Relaxed point defects in MgCdGe2P4 (I-4)

Each is one defect in a periodic cell, named by the atoms that it adds and removes. Nearby atoms may have rearranged, and its site needn't be the most stable one. Unless it was free, the lattice is the bulk crystal's, which may come from another functional.

Ga in place of one Ge atom (Cd6GaGe11Mg6P24, charge +1), relaxed in r2SCAN:
48
Lattice="2.8798 -8.6394 -5.3624 2.8798 8.6394 -5.3624 8.6394 -2.8798 5.3624" pbc="T T T"
Ge 8.623 -0.016 -8.05
Cd 5.572 -2.699 -7.746
P 4.184 1.303 -6.782
P 4.313 -4.552 -6.658
P 7.218 -1.17 -6.596
Mg 8.621 -2.871 -5.361
Ge 5.638 0.133 -5.435
Ge 5.728 -5.813 -5.293
P 6.535 2.032 -4.317
P 5.012 3.702 -4.316
P 7.024 -4.305 -4.073
P 4.499 -1.389 -4.082
P 10.249 -1.442 -4.105
P 4.45 -7.238 -3.992
P 12.8 -4.29 -4.024
Ge 5.805 -2.819 -2.778
Cd 8.627 -5.756 -2.689
Cd 2.856 -5.73 -2.688
Ge 11.472 -2.883 -2.741
Cd 8.673 5.736 -2.653
Cd 2.864 -0.03 -2.638
Cd 8.84 -0.094 -2.508
Ga 5.755 2.848 -2.218
P 4.438 -4.113 -1.442
P 10.12 -9.911 -1.305
P 7.181 -7.396 -1.335
P 10.084 -4.128 -1.347
P 1.448 -1.703 -1.274
P 7.165 -1.571 -1.333
P 10.116 1.674 -1.297
P 4.263 1.511 -1.159
P 7.262 4.197 -1.201
Mg 5.804 -5.72 -0.051
Ge 2.981 -2.985 -0.059
Ge 8.661 -8.628 -0.028
Mg 11.519 -5.738 -0.016
Ge 8.642 -2.863 -0.019
Mg 0.033 -0.029 -0.007
Mg 11.475 -0.016 0.025
Mg 5.724 -0.064 0.115
Ge 8.643 2.888 0.064
P 9.899 -7.162 1.298
P 7.392 -4.323 1.31
P 7.391 1.406 1.345
P 4.099 -1.52 1.386
P 9.897 -1.443 1.352
Ge 8.662 -5.748 2.663
Ge 8.638 -0.018 2.69

Ga in place of one Ge atom (Cd12GaGe23Mg12P48, charge -1), relaxed in r2SCAN:
96
Lattice="8.6394 8.6394 5.3624 8.6394 -8.6394 -5.3624 -5.7596 5.7596 -10.7248" pbc="T T T"
P 4.499 -1.459 -14.762
Cd 2.878 0 -13.386
P 4.336 -4.161 -12.065
P -1.425 1.625 -12.061
P 4.336 1.629 -12.035
Ge 2.912 -2.883 -10.72
Mg 0.017 0.024 -10.722
Mg 5.741 -0.03 -10.718
Ge 2.845 2.875 -10.721
Ge 8.63 2.868 -10.72
Mg 5.756 5.752 -10.707
Mg 11.516 5.756 -10.719
P 7.384 -4.341 -9.397
P 4.134 -1.436 -9.413
P 1.623 1.427 -9.414
P 7.369 1.415 -9.402
P -1.626 4.331 -9.408
P 4.127 4.333 -9.408
P 9.888 4.332 -9.406
P 1.622 7.173 -9.406
P 7.388 7.175 -9.401
Cd 5.746 -2.863 -8.064
Cd 0.012 2.857 -8.066
Cd 11.517 2.866 -8.059
Ga 2.88 -0.003 -8.039
Ge 8.63 -0.005 -8.041
Cd 5.736 2.866 -8.019
Ge -2.881 5.749 -8.047
Ge 2.877 5.747 -8.041
Ge 8.647 5.761 -8.033
Cd 0.003 8.636 -8.047
Cd 5.757 8.628 -8.042
P 7.218 -7.014 -6.674
P 1.447 -1.259 -6.667
P 7.216 -1.256 -6.673
P 4.311 1.254 -6.671
P 10.057 1.256 -6.687
P 1.461 4.485 -6.678
P 7.216 4.503 -6.689
P -1.453 7.009 -6.696
P 4.298 7.008 -6.684
P 10.067 7.008 -6.674
P 1.458 10.256 -6.677
Ge 5.754 -5.754 -5.36
Mg 8.632 -2.881 -5.36
Ge 5.76 0.033 -5.365
Ge 11.521 0.002 -5.365
Mg -2.876 2.876 -5.363
Mg 2.905 2.857 -5.362
Mg 8.639 2.885 -5.36
Ge 0 5.748 -5.369
Ge 5.763 5.759 -5.358
Mg 2.876 8.626 -5.361
Ge 5.757 11.513 -5.37
P 4.508 -1.456 -4.058
P 4.505 10.046 -4.052
P 7.015 -4.305 -4.034
P 10.265 -1.459 -4.045
P 1.247 1.447 -4.048
P 7.032 1.463 -4.026
P 12.772 1.46 -4.035
P 4.503 4.308 -4.028
P 10.265 4.301 -4.047
P 1.249 7.211 -4.039
P 7.029 7.215 -4.044
Ge 5.758 -2.866 -2.688
Ge 11.512 -2.883 -2.676
Cd 2.878 -0.009 -2.699
Cd 8.653 0.01 -2.678
Cd 14.385 0.002 -2.661
Ge 0.002 2.87 -2.686
Ge 5.763 2.879 -2.677
Ge 11.519 2.891 -2.677
Cd 2.874 5.76 -2.671
Cd 8.658 5.77 -2.655
Ge 5.773 8.638 -2.683
P 7.187 -1.607 -1.343
P 12.931 -1.628 -1.312
P 4.335 1.614 -1.325
P 10.113 1.623 -1.309
P 1.414 4.131 -1.317
P 7.179 4.135 -1.319
P 12.939 4.147 -1.316
P 4.343 7.383 -1.321
P 7.181 9.891 -1.313
Mg 5.758 -0.009 -0.005
Ge 2.878 2.873 -0.002
Ge 8.637 2.875 0
Mg 5.76 5.756 0.005
Mg 11.491 5.773 -0.003
Ge 8.635 8.602 -0.001
P 4.131 4.335 1.322
P 9.889 4.324 1.332
P 7.358 7.181 1.347
Ge 8.633 5.757 2.683
P 10.055 7.016 4.04

Ga in place of one Ge atom (Cd12GaGe23Mg12P48, atomic moments summing to 0.5 μB), relaxed in r2SCAN:
96
Lattice="8.6394 8.6394 5.3624 8.6394 -8.6394 -5.3624 -5.7596 5.7596 -10.7248" pbc="T T T"
P 4.501 -1.459 -14.761
Cd 2.881 -0.002 -13.395
P 4.336 -4.161 -12.058
P -1.422 1.628 -12.058
P 4.332 1.625 -12.037
Ge 2.911 -2.886 -10.714
Mg 0.015 0.016 -10.715
Mg 5.745 -0.025 -10.715
Ge 2.848 2.878 -10.723
Ge 8.631 2.874 -10.716
Mg -0.002 5.75 -10.722
Mg 5.757 5.754 -10.709
Mg 11.519 5.756 -10.717
P 7.391 -4.347 -9.397
P 4.143 -1.441 -9.402
P 1.614 1.446 -9.402
P 7.373 1.415 -9.397
P -1.63 4.336 -9.399
P 4.131 4.333 -9.405
P 9.892 4.334 -9.403
P 1.621 7.177 -9.4
P 7.389 7.18 -9.396
Cd 5.762 -2.87 -8.066
Cd 0.003 2.869 -8.057
Cd 11.517 2.869 -8.055
Ga 2.879 -0.003 -8.043
Ge 8.638 -0.004 -8.04
Cd 5.74 2.865 -8.022
Ge 2.877 5.75 -8.043
Ge -2.887 5.753 -8.039
Ge 8.653 5.765 -8.035
Cd 0.002 8.64 -8.041
Cd 5.759 8.626 -8.037
P 7.22 -7.015 -6.672
P 1.446 -1.256 -6.674
P 7.22 -1.256 -6.678
P 4.311 1.262 -6.673
P 10.063 1.257 -6.685
P 1.462 4.49 -6.678
P 7.222 4.501 -6.696
P -1.452 7.01 -6.693
P 4.301 7.007 -6.682
P 10.074 7.014 -6.67
P 1.458 10.259 -6.675
Ge 5.758 -5.754 -5.361
Mg 8.637 -2.881 -5.361
Ge 5.759 0.023 -5.369
Ge 11.521 0.002 -5.36
Mg -2.877 2.876 -5.36
Mg 2.896 2.861 -5.358
Mg 8.639 2.882 -5.363
Ge 5.766 5.749 -5.36
Ge -0.001 5.753 -5.363
Mg 2.877 8.63 -5.36
Ge 5.757 11.513 -5.36
P 4.497 -1.449 -4.055
P 7.017 -4.302 -4.035
P 10.266 -1.46 -4.04
P 1.253 1.445 -4.044
P 7.031 1.461 -4.028
P 12.773 1.461 -4.034
P 4.502 4.309 -4.023
P 10.262 4.302 -4.04
P 1.256 7.21 -4.037
P 7.028 7.211 -4.034
P 4.502 10.047 -4.046
Ge 5.759 -2.866 -2.692
Ge 11.514 -2.881 -2.67
Cd 2.879 -0.003 -2.684
Cd 8.654 0.008 -2.683
Cd 14.386 0.009 -2.658
Ge 0.004 2.868 -2.68
Ge 5.756 2.872 -2.677
Ge 11.52 2.89 -2.677
Cd 2.872 5.761 -2.664
Cd 8.654 5.759 -2.652
Ge 5.767 8.64 -2.679
P 7.185 -1.601 -1.345
P 12.936 -1.624 -1.312
P 4.336 1.616 -1.315
P 10.111 1.623 -1.314
P 1.419 4.129 -1.316
P 7.177 4.131 -1.321
P 12.945 4.15 -1.322
P 4.343 7.382 -1.318
P 7.183 9.892 -1.315
Ge 2.88 2.877 0.007
Ge 8.638 2.872 0
Mg 5.759 5.756 0.01
Mg 11.495 5.764 -0.004
Ge 8.632 8.608 0.003
P 4.133 4.336 1.33
P 9.891 4.325 1.339
P 7.358 7.185 1.35
Ge 8.633 5.762 2.689
P 10.061 7.017 4.043

Li in place of one Mg atom (Cd6Ge12LiMg5P24, charge +1), loosely relaxed in r2SCAN:
48
Lattice="2.8798 -8.6394 -5.3624 2.8798 8.6394 -5.3624 8.6394 -2.8798 5.3624" pbc="T T T"
Cd 5.794 -2.597 -8.306
Cd 5.818 2.835 -8.028
P 4.399 -4.377 -6.772
P 7.192 -1.172 -6.751
P 4.246 1.277 -6.694
P 12.787 -2.096 -5.865
Ge 5.833 -5.717 -5.382
Mg 8.578 -2.821 -5.403
Ge 5.699 -0.002 -5.388
Ge 11.441 -0.272 -5.133
P 12.572 -3.807 -4.405
P 4.581 -7.165 -4.069
P 4.505 -1.52 -4.065
P 6.945 1.509 -4.119
P 4.452 4.352 -4.126
P 7.093 -4.299 -4.024
P 9.947 -1.393 -3.82
Ge 5.659 2.892 -2.768
Ge 5.828 -8.589 -2.708
Ge 5.776 -2.917 -2.682
Cd 8.656 -5.793 -2.631
Ge 11.348 -2.776 -2.633
Cd 2.947 -0.08 -2.63
Cd 8.414 0.169 -2.55
Cd 8.668 5.743 -2.637
P 7.03 4.178 -1.438
P 7.364 -7.554 -1.287
P 4.44 -4.234 -1.306
P 10.098 -4.172 -1.271
P 1.503 -1.685 -1.308
P 7.117 -1.625 -1.27
P 4.344 1.622 -1.344
P 10.053 1.715 -1.336
Ge 8.567 3.045 -0.172
Mg 11.479 0.053 -0.067
Mg 5.9 -5.865 -0.011
Mg 11.468 -5.834 0.035
Ge 2.985 -2.93 -0.04
Ge 8.59 -2.895 -0.026
Mg 5.76 0.037 0.037
Li 0.47 -0.187 0.187
P 7.46 1.53 1.245
P 9.887 -7.314 1.345
P 9.942 -1.514 1.334
P 4.194 -1.434 1.349
P 7.422 -4.349 1.355
Ge 9.031 0.264 2.339
Ge 8.716 -5.784 2.676

Li in place of one Mg atom (Cd6Ge12LiMg5P24, atomic moments summing to 0.5 μB), relaxed in r2SCAN:
48
Lattice="2.8798 -8.6394 -5.3624 2.8798 8.6394 -5.3624 8.6394 -2.8798 5.3624" pbc="T T T"
Cd 5.756 -2.844 -8.098
P 4.314 -4.476 -6.706
P 7.203 -1.243 -6.701
P 4.303 1.262 -6.694
Ge 5.76 -5.759 -5.363
Mg 2.881 -2.888 -5.354
Mg 8.637 -2.874 -5.385
Ge 5.744 0.002 -5.364
Ge 11.52 0.002 -5.356
P 4.476 -7.261 -4.146
P 7.023 -4.294 -4.05
P 12.789 -4.232 -4.109
P 7.019 1.454 -4.05
P 4.505 4.301 -4.054
P 4.491 -1.454 -4.035
P 10.253 -1.461 -4.05
Ge 5.743 -8.613 -2.696
Cd 2.909 -5.799 -2.724
Cd 8.647 -5.749 -2.685
Ge 5.757 -2.885 -2.689
Ge 11.521 -2.892 -2.688
Cd 2.841 -0.022 -2.653
Cd 8.635 0.001 -2.679
Ge 5.758 2.866 -2.689
P 10.101 -9.907 -1.292
P 7.189 -7.374 -1.331
P 4.348 -4.156 -1.331
P 10.104 -4.141 -1.313
P 1.388 -1.598 -1.261
P 7.178 -1.625 -1.321
P 4.331 1.622 -1.33
P 10.1 1.622 -1.324
P 7.177 4.136 -1.333
Mg 5.771 -5.758 0.01
Ge 2.878 -2.886 -0.022
Ge 8.64 -2.882 -0.002
Mg 5.762 0.002 -0.002
Mg 11.518 -0.002 -0.005
Ge 8.656 2.889 0.008
P 9.902 -7.187 1.331
P 7.4 -4.344 1.328
P 4.133 -1.414 1.321
P 9.895 -1.418 1.322
P 7.38 1.426 1.317
Ge 8.671 -5.755 2.705
Cd 5.785 -2.884 2.69
Ge 8.638 -0.012 2.703
Li 8.644 -2.899 5.349

Li in place of one Mg atom (Cd12Ge24LiMg11P48, charge -1), relaxed in r2SCAN:
96
Lattice="8.6394 8.6394 5.3624 8.6394 -8.6394 -5.3624 -5.7596 5.7596 -10.7248" pbc="T T T"
P 4.479 -1.505 -14.828
Cd 2.899 -0.041 -13.451
P 4.347 -4.136 -12.053
P 4.331 1.615 -12.064
P -1.412 1.623 -12.041
Mg 5.757 -5.756 -10.724
Ge 2.88 -2.881 -10.742
Mg 5.757 -0.002 -10.736
Ge 2.881 2.874 -10.736
Ge 8.649 2.894 -10.702
Li -5.756 5.759 -10.723
Mg -0.012 5.756 -10.723
P 9.923 4.382 -9.464
P 7.386 -4.34 -9.402
P 4.134 -1.422 -9.409
P 1.621 1.423 -9.404
P 7.377 1.414 -9.407
P -1.629 4.331 -9.402
P 4.135 4.336 -9.408
P 1.62 7.18 -9.407
P 7.386 7.188 -9.404
Cd 11.501 2.92 -8.087
Ge 8.655 5.74 -8.074
Ge -2.893 5.781 -8.067
Cd 5.759 -2.882 -8.047
Ge 2.882 0.002 -8.044
Ge 8.64 0.004 -8.041
Cd -0.007 2.883 -8.042
Cd 5.764 2.879 -8.042
Ge 2.881 5.761 -8.044
Cd -0.001 8.648 -8.035
Cd 5.767 8.643 -8.046
P 1.463 -1.255 -6.679
P 7.219 -1.258 -6.678
P 4.3 1.26 -6.68
P 10.073 1.266 -6.697
P 1.465 4.501 -6.679
P 7.223 4.505 -6.689
P -1.459 7.014 -6.69
P 4.298 7.022 -6.683
P 10.056 7.011 -6.696
P 1.454 10.267 -6.679
P 7.265 -7.041 -6.617
Ge 5.769 -5.769 -5.386
Mg 8.642 -2.89 -5.359
Ge 5.755 -0.004 -5.355
Ge 11.524 0.006 -5.363
Mg 8.643 2.879 -5.372
Ge -0.003 5.761 -5.363
Ge 5.762 5.759 -5.37
Mg 2.877 8.65 -5.357
Mg 8.646 8.631 -5.37
Ge 5.747 11.529 -5.385
Mg 2.878 -2.878 -5.347
Ge 0.001 -0.001 -5.348
Mg 2.873 2.874 -5.347
P 7.011 -4.307 -4.044
P 10.266 -1.458 -4.045
P 4.493 -1.447 -4.023
P 1.248 1.464 -4.028
P 7.016 1.462 -4.043
P 12.786 1.451 -4.029
P 4.505 4.305 -4.042
P 10.264 4.302 -4.048
P 1.256 7.218 -4.039
P 7.017 7.216 -4.042
P 4.509 10.064 -4.04
Ge 5.761 -2.884 -2.686
Ge 11.527 -2.876 -2.677
Cd 8.641 0 -2.682
Ge 5.758 2.882 -2.677
Ge 11.525 2.886 -2.685
Cd 2.877 5.759 -2.671
Cd 8.645 5.761 -2.681
Ge 5.763 8.645 -2.682
Cd 2.837 -0.018 -2.634
Cd 14.441 0.022 -2.635
Ge -0.024 2.87 -2.65
P 7.178 -1.622 -1.324
P 12.946 -1.624 -1.32
P 4.338 1.627 -1.321
P 10.102 1.625 -1.323
P 1.428 4.134 -1.319
P 7.183 4.14 -1.321
P 12.932 4.146 -1.319
P 4.347 7.383 -1.318
P 7.183 9.895 -1.315
Mg 11.53 0.001 0.001
Ge 2.871 2.866 0.022
Ge 8.643 2.882 0.003
Mg 5.768 5.765 0.014
P 4.137 4.344 1.32
P 9.891 4.34 1.33
P 7.39 7.177 1.334
Ge 8.662 5.775 2.714
P 10.015 7.043 4.105

B in place of one Ge atom (BCd6Ge11Mg6P24, charge -1), loosely relaxed in r2SCAN:
48
Lattice="2.8798 -8.6394 -5.3624 2.8798 8.6394 -5.3624 8.6394 -2.8798 5.3624" pbc="T T T"
Cd 5.796 -2.904 -8.085
P 4.296 -4.507 -6.7
P 7.186 -1.197 -6.671
P 4.293 1.288 -6.683
Ge 5.854 -5.759 -5.47
Mg 8.653 -2.917 -5.482
Mg 2.891 -2.885 -5.361
Ge 11.506 -0.008 -5.365
Mg 2.885 8.618 -5.368
Ge 5.762 0.096 -5.288
Mg 8.588 2.844 -5.263
Mg 2.935 2.906 -5.258
Ge 5.771 5.662 -5.273
P 4.559 -7.207 -4.12
P 7.041 -4.284 -4.077
P 12.729 -4.318 -4.083
P 10.214 -1.464 -4.067
P 4.507 -1.458 -4.039
P 6.858 1.636 -3.849
P 4.658 4.142 -3.839
Ge 5.759 -8.632 -2.697
Cd 2.929 -5.777 -2.709
Cd 8.627 -5.76 -2.691
Ge 5.774 -2.892 -2.689
Ge 11.51 -2.871 -2.695
Cd 8.586 0.067 -2.708
B 5.755 2.876 -2.691
Ge 11.537 2.864 -2.654
Cd 8.57 5.698 -2.66
Cd 2.949 0.029 -2.603
P 4.52 1.779 -1.51
P 7.003 3.98 -1.516
P 10.073 -9.922 -1.325
P 7.157 -7.365 -1.297
P 4.369 -4.164 -1.305
P 10.103 -4.143 -1.319
P 1.47 -1.674 -1.268
P 7.191 -1.628 -1.32
P 10.115 1.604 -1.278
Mg 5.723 0.047 -0.094
Ge 8.542 2.885 -0.087
Ge 8.641 -2.89 0.009
P 9.903 -7.196 1.326
P 7.392 -4.352 1.347
P 4.157 -1.406 1.302
P 7.353 1.401 1.297
P 9.907 -1.45 1.353
Ge 8.622 -0.015 2.668

B in place of one Ge atom (BCd6Ge11Mg6P24, charge +1), loosely relaxed in r2SCAN:
48
Lattice="2.8798 -8.6394 -5.3624 2.8798 8.6394 -5.3624 8.6394 -2.8798 5.3624" pbc="T T T"
Cd 5.449 -2.607 -7.815
P 4.218 1.321 -6.772
P 4.32 -4.538 -6.69
P 7.177 -1.142 -6.641
Mg 8.613 -2.902 -5.487
Ge 5.864 -5.754 -5.408
Mg 2.878 -2.889 -5.358
Ge 5.624 0.129 -5.357
Mg 2.865 2.857 -5.263
Mg 8.668 2.904 -5.291
Ge 5.884 5.641 -5.334
P 4.551 -7.203 -4.114
P 7.068 -4.273 -4.07
P 12.683 -4.252 -4.138
P 10.214 -1.471 -4.147
P 6.506 2.036 -4.088
P 5.036 3.674 -4.095
P 4.483 -1.426 -4.04
Ge 5.745 -8.613 -2.703
Cd 2.936 -5.763 -2.732
Cd 8.619 -5.753 -2.663
Ge 5.81 -2.851 -2.739
Ge 11.448 -2.864 -2.735
Cd 2.94 0.02 -2.561
Cd 8.592 5.681 -2.611
Cd 8.887 -0.142 -2.478
B 5.756 2.84 -2.394
P 4.441 -4.155 -1.377
P 4.502 1.722 -1.381
P 7.022 3.987 -1.427
P 10.087 -9.92 -1.312
P 7.15 -7.368 -1.294
P 10.095 -4.134 -1.318
P 7.17 -1.59 -1.306
P 10.128 1.661 -1.257
P 1.489 -1.716 -1.229
Ge 8.646 -8.629 -0.023
Ge 8.645 -2.881 0.02
Mg 0.037 -0.014 -0.022
Mg 5.713 0.007 0.022
Ge 8.514 2.866 -0.028
P 9.903 -7.194 1.324
P 7.407 -4.329 1.375
P 4.14 -1.461 1.378
P 9.904 -1.467 1.389
P 7.354 1.395 1.35
Ge 8.69 -5.763 2.701
Ge 8.622 -0.027 2.683

B in place of one Ge atom (BCd6Ge11Mg6P24, atomic moments summing to 0.5 μB), loosely relaxed in r2SCAN:
48
Lattice="2.8798 -8.6394 -5.3624 2.8798 8.6394 -5.3624 8.6394 -2.8798 5.3624" pbc="T T T"
Cd 5.769 -2.894 -8.064
P 4.305 -4.515 -6.698
P 7.198 -1.197 -6.667
P 4.292 1.306 -6.686
Mg 8.655 -2.911 -5.459
Ge 5.85 -5.756 -5.435
Mg 2.893 -2.871 -5.368
Ge 11.514 0.001 -5.361
Mg 2.885 8.625 -5.356
Ge 5.741 0.087 -5.282
Mg 2.91 2.902 -5.256
Ge 5.777 5.668 -5.254
Mg 8.607 2.855 -5.246
P 4.558 -7.208 -4.107
P 7.039 -4.277 -4.063
P 12.728 -4.316 -4.077
P 10.226 -1.453 -4.068
P 4.492 -1.449 -4.026
P 6.825 1.67 -3.85
P 4.679 4.105 -3.839
Ge 5.764 -8.624 -2.685
Cd 2.928 -5.77 -2.716
Cd 8.619 -5.759 -2.681
Ge 5.766 -2.891 -2.676
Ge 11.508 -2.867 -2.682
Cd 8.614 0.056 -2.697
Cd 2.943 0.03 -2.583
B 5.749 2.871 -2.599
Cd 8.574 5.695 -2.638
P 4.503 1.772 -1.472
P 7.013 3.981 -1.481
P 10.075 -9.923 -1.312
P 7.156 -7.358 -1.284
P 4.359 -4.168 -1.296
P 10.096 -4.137 -1.324
P 7.173 -1.605 -1.324
P 10.106 1.628 -1.291
P 1.468 -1.673 -1.249
Mg 5.711 0.04 -0.058
Ge 8.537 2.882 -0.054
Ge 8.649 -2.871 0.006
P 9.909 -7.179 1.32
P 7.398 -4.326 1.345
P 4.156 -1.416 1.332
P 7.348 1.397 1.315
P 9.906 -1.449 1.367
Ge 8.668 -5.756 2.712
Ge 8.614 -0.019 2.684

C in place of one P atom (CCd6Ge12Mg6P23, charge +1), loosely relaxed in r2SCAN:
48
Lattice="2.8798 -8.6394 -5.3624 2.8798 8.6394 -5.3624 8.6394 -2.8798 5.3624" pbc="T T T"
Cd 5.519 -2.537 -7.663
P 4.197 1.367 -6.785
P 4.347 -4.52 -6.67
P 7.187 -1.013 -6.525
Mg 8.595 -2.845 -5.47
Ge 5.816 -5.756 -5.343
Mg 2.934 -2.824 -5.327
Ge 5.702 0.415 -5.288
Mg 8.34 2.772 -5.197
C 6.341 2.131 -4.4
P 5.081 3.52 -4.441
P 4.525 -7.21 -4.064
P 7.09 -4.274 -4.078
P 12.77 -4.268 -4.059
P 10.258 -1.483 -4.142
P 4.584 -1.309 -4.078
Ge 5.834 -2.812 -2.772
Ge 5.751 -8.615 -2.668
Cd 2.907 -5.722 -2.739
Ge 11.486 -2.873 -2.723
Cd 8.606 -5.75 -2.616
Cd 2.866 -0.082 -2.618
Cd 8.905 -0.195 -2.476
Ge 5.926 2.626 -2.491
P 4.465 -4.119 -1.437
P 10.101 -9.878 -1.301
P 10.11 -4.13 -1.311
P 7.179 -1.595 -1.298
P 10.093 1.652 -1.292
P 7.211 4.115 -1.302
P 7.105 -7.326 -1.246
P 1.43 -1.729 -1.245
P 4.346 1.511 -1.232
Ge 2.984 -3.026 -0.054
Ge 8.638 -8.593 -0.021
Ge 8.611 -2.923 0.015
Mg 0.037 0.002 -0.013
Mg 5.724 -0.089 0.136
Mg 11.421 -0.036 0.054
Ge 8.607 2.866 0.056
P 9.91 -7.149 1.298
P 7.325 -4.413 1.297
P 4.076 -1.528 1.412
P 9.868 -1.492 1.39
P 7.361 1.41 1.377
Ge 8.648 -5.766 2.672
Cd 5.819 -2.904 2.697
Ge 8.644 -0.005 2.701

C in place of one P atom (CCd6Ge12Mg6P23, atomic moments summing to 0.5 μB), loosely relaxed in r2SCAN:
48
Lattice="2.8798 -8.6394 -5.3624 2.8798 8.6394 -5.3624 8.6394 -2.8798 5.3624" pbc="T T T"
Cd 5.811 -2.857 -8
Ge 8.651 -0.001 -8.029
P 4.324 -4.513 -6.69
P 7.228 -1.183 -6.605
P 4.342 1.282 -6.64
Mg 2.884 -8.636 -5.356
Ge 5.809 -5.78 -5.402
Mg 2.936 -2.861 -5.361
Mg 8.679 -2.905 -5.417
Ge 11.518 -0.001 -5.361
Ge 5.754 5.728 -5.36
Ge 5.9 0.18 -5.18
Mg 8.416 2.653 -5.144
P 4.533 -7.22 -4.063
P 7.048 -4.31 -4.064
C 6.884 1.474 -4.056
P 12.787 -4.308 -4.035
P 4.561 -1.43 -4.039
P 10.248 -1.439 -4.027
P 4.522 4.247 -4.043
Cd 8.455 0.163 -2.902
Ge 5.882 2.674 -2.859
Cd 2.896 -5.764 -2.702
Cd 8.627 -5.775 -2.662
Ge 5.775 -2.923 -2.675
Ge 11.545 -2.874 -2.653
Cd 2.883 -0.04 -2.684
Cd 8.655 5.726 -2.683
P 7.193 -1.597 -1.39
P 4.374 1.575 -1.374
P 10.036 1.611 -1.397
P 7.161 4.055 -1.404
P 10.091 -9.902 -1.324
P 7.142 -7.355 -1.266
P 4.352 -4.187 -1.28
P 10.109 -4.145 -1.317
P 1.405 -1.642 -1.32
Ge 8.627 -2.883 -0.032
Mg 5.76 -0.034 -0.002
Mg 11.482 0.004 -0.029
Ge 8.628 2.884 -0.017
P 7.329 -4.378 1.25
P 9.914 -7.164 1.307
P 4.134 -1.444 1.336
P 9.882 -1.447 1.328
P 7.373 1.414 1.316
Ge 8.627 -5.759 2.653
Ge 8.64 -0.004 2.678

C in place of one P atom (CCd12Ge24Mg12P47, charge -1), relaxed in r2SCAN:
96
Lattice="8.6394 8.6394 5.3624 8.6394 -8.6394 -5.3624 -5.7596 5.7596 -10.7248" pbc="T T T"
P 4.506 -1.473 -14.749
Cd 2.874 0.001 -13.383
P 4.331 -4.058 -11.963
P -1.428 1.63 -12.043
P 4.364 1.578 -11.995
Mg 5.762 -5.743 -10.724
Mg 0.002 0.008 -10.727
Ge 2.875 2.847 -10.727
Ge -2.883 2.889 -10.714
Ge 8.61 2.853 -10.711
Mg -0.001 5.748 -10.718
Mg 11.509 5.747 -10.707
Mg 5.769 5.753 -10.711
Ge 3.029 -2.666 -10.54
Mg 5.516 -0.211 -10.515
P 7.333 -4.291 -9.368
C 4.038 -1.405 -9.43
P 1.675 1.358 -9.405
P 7.33 1.359 -9.439
P -1.614 4.331 -9.38
P 4.128 4.33 -9.405
P 9.882 4.315 -9.382
P 1.605 7.184 -9.387
P 7.408 7.185 -9.401
Cd 5.529 -2.682 -8.246
Ge 3.026 -0.212 -8.248
Ge 8.623 0 -8.052
Cd 0.038 2.831 -8.061
Cd 5.758 2.847 -8.043
Cd 11.528 2.931 -7.957
Ge -2.869 5.758 -8.001
Ge 2.874 5.755 -8.042
Ge 8.675 5.775 -8.006
Cd -0.034 8.632 -8.006
Cd 5.768 8.628 -8.046
P 4.289 1.154 -6.775
P 7.225 -7.022 -6.682
P 1.502 -1.273 -6.749
P 7.18 -1.291 -6.749
P 10.049 1.243 -6.67
P 1.446 4.5 -6.686
P 7.217 4.498 -6.692
P 4.297 7.015 -6.682
P 1.455 10.263 -6.681
P 10.092 7.028 -6.629
P -1.502 7.052 -6.622
Ge 5.759 -5.738 -5.388
Mg 8.615 -2.88 -5.401
Ge 0.043 -0.019 -5.408
Ge 5.77 -0.008 -5.403
Ge 11.512 -0.017 -5.352
Mg 2.895 2.818 -5.449
Ge 5.756 5.748 -5.366
Ge -0.024 5.752 -5.356
Mg 8.68 2.92 -5.347
Mg 2.881 8.647 -5.349
P 4.503 -1.457 -4.057
P 1.249 1.476 -4.071
P 7.029 1.457 -4.067
P 4.486 4.265 -4.076
P 10.334 4.354 -4.062
P 7.02 -4.3 -4.045
P 10.247 -1.49 -4.039
P 12.768 1.455 -4.042
P 1.253 7.213 -4.045
P 7.01 7.209 -4.04
P 4.486 10.09 -4.008
Ge 5.757 -2.875 -2.688
Ge 11.512 -2.912 -2.66
Cd 2.869 0.006 -2.707
Cd 8.635 -0.006 -2.684
Cd 14.409 -0.003 -2.7
Ge -0.022 2.894 -2.696
Ge 5.754 2.86 -2.698
Ge 11.514 2.9 -2.679
Cd 2.878 5.741 -2.698
Cd 8.659 5.735 -2.689
Ge 5.755 8.638 -2.68
P 12.96 4.168 -1.37
P 7.181 -1.631 -1.318
P 12.945 -1.629 -1.332
P 4.338 1.605 -1.326
P 10.099 1.617 -1.317
P 1.419 4.127 -1.328
P 7.172 4.124 -1.34
P 4.334 7.369 -1.323
P 7.181 9.887 -1.319
Ge 2.871 2.86 -0.002
Ge 8.626 2.871 0
Mg 5.762 5.749 -0.001
Mg 11.514 5.749 -0.022
P 4.13 4.328 1.315
P 9.895 4.326 1.321
P 7.403 7.178 1.296
Ge 8.64 5.758 2.679
P 10.061 7.023 4.036
